Relaxed structures: Rb2LiRhBr6

In Rb2LiRhBr6, a fraction x of the Rb atoms was replaced by Cs. Every composition used one cell of 10 atoms with 2 of these sites, and the atoms and the lattice relaxed.

Rb2LiRhBr6 (P-3m1), relaxed in WC (GPAW):
{"group": "P-3m1", "cell": {"a": 7.3, "c": 6.45}, "sites": [["Br", "6i", 0.1599, 0.3199, 0.7264], ["Li", "1a", 0, 0, 0], ["Rb", "2d", "1/3", "2/3", 0.2974], ["Rh", "1b", 0, 0, 0.5]]}

CsRbLiRhBr6 (P3m1), relaxed in PBEsol (our DFT code):
{"group": "P3m1", "cell": {"a": 7.356, "c": 6.383}, "sites": [["Br", "3d", 0.1585, 0.3169, 0.7302], ["Br", "3d", 0.3167, 0.1583, 0.2772], ["Cs", "1b", "1/3", "2/3", 0.2658], ["Li", "1a", 0, 0, 0.0026], ["Rb", "1c", "2/3", "1/3", 0.7052], ["Rh", "1a", 0, 0, 0.5039]]}

CsRbLiRhBr6 (P3m1), relaxed in WC (GPAW):
{"group": "P3m1", "cell": {"a": 7.379, "c": 6.438}, "sites": [["Br", "3d", 0.1586, 0.3173, 0.7298], ["Br", "3d", 0.317, 0.1585, 0.2773], ["Cs", "1b", "1/3", "2/3", 0.2718], ["Li", "1a", 0, 0, 0.0024], ["Rb", "1c", "2/3", "1/3", 0.7006], ["Rh", "1a", 0, 0, 0.5038]]}

Cs2LiRhBr6 (P-3m1), relaxed in PBEsol (our DFT code):
{"group": "P-3m1", "cell": {"a": 7.428, "c": 6.371}, "sites": [["Br", "6i", 0.1571, 0.3143, 0.7266], ["Cs", "2d", "1/3", "2/3", 0.2676], ["Li", "1a", 0, 0, 0], ["Rh", "1b", 0, 0, 0.5]]}

Cs2LiRhBr6 (P-3m1), relaxed in r2SCAN (our DFT code):
{"group": "P-3m1", "cell": {"a": 7.565, "c": 6.426}, "sites": [["Br", "6i", 0.1561, 0.3123, 0.7272], ["Cs", "2d", "1/3", "2/3", 0.26], ["Li", "1a", 0, 0, 0], ["Rh", "1b", 0, 0, 0.5]]}
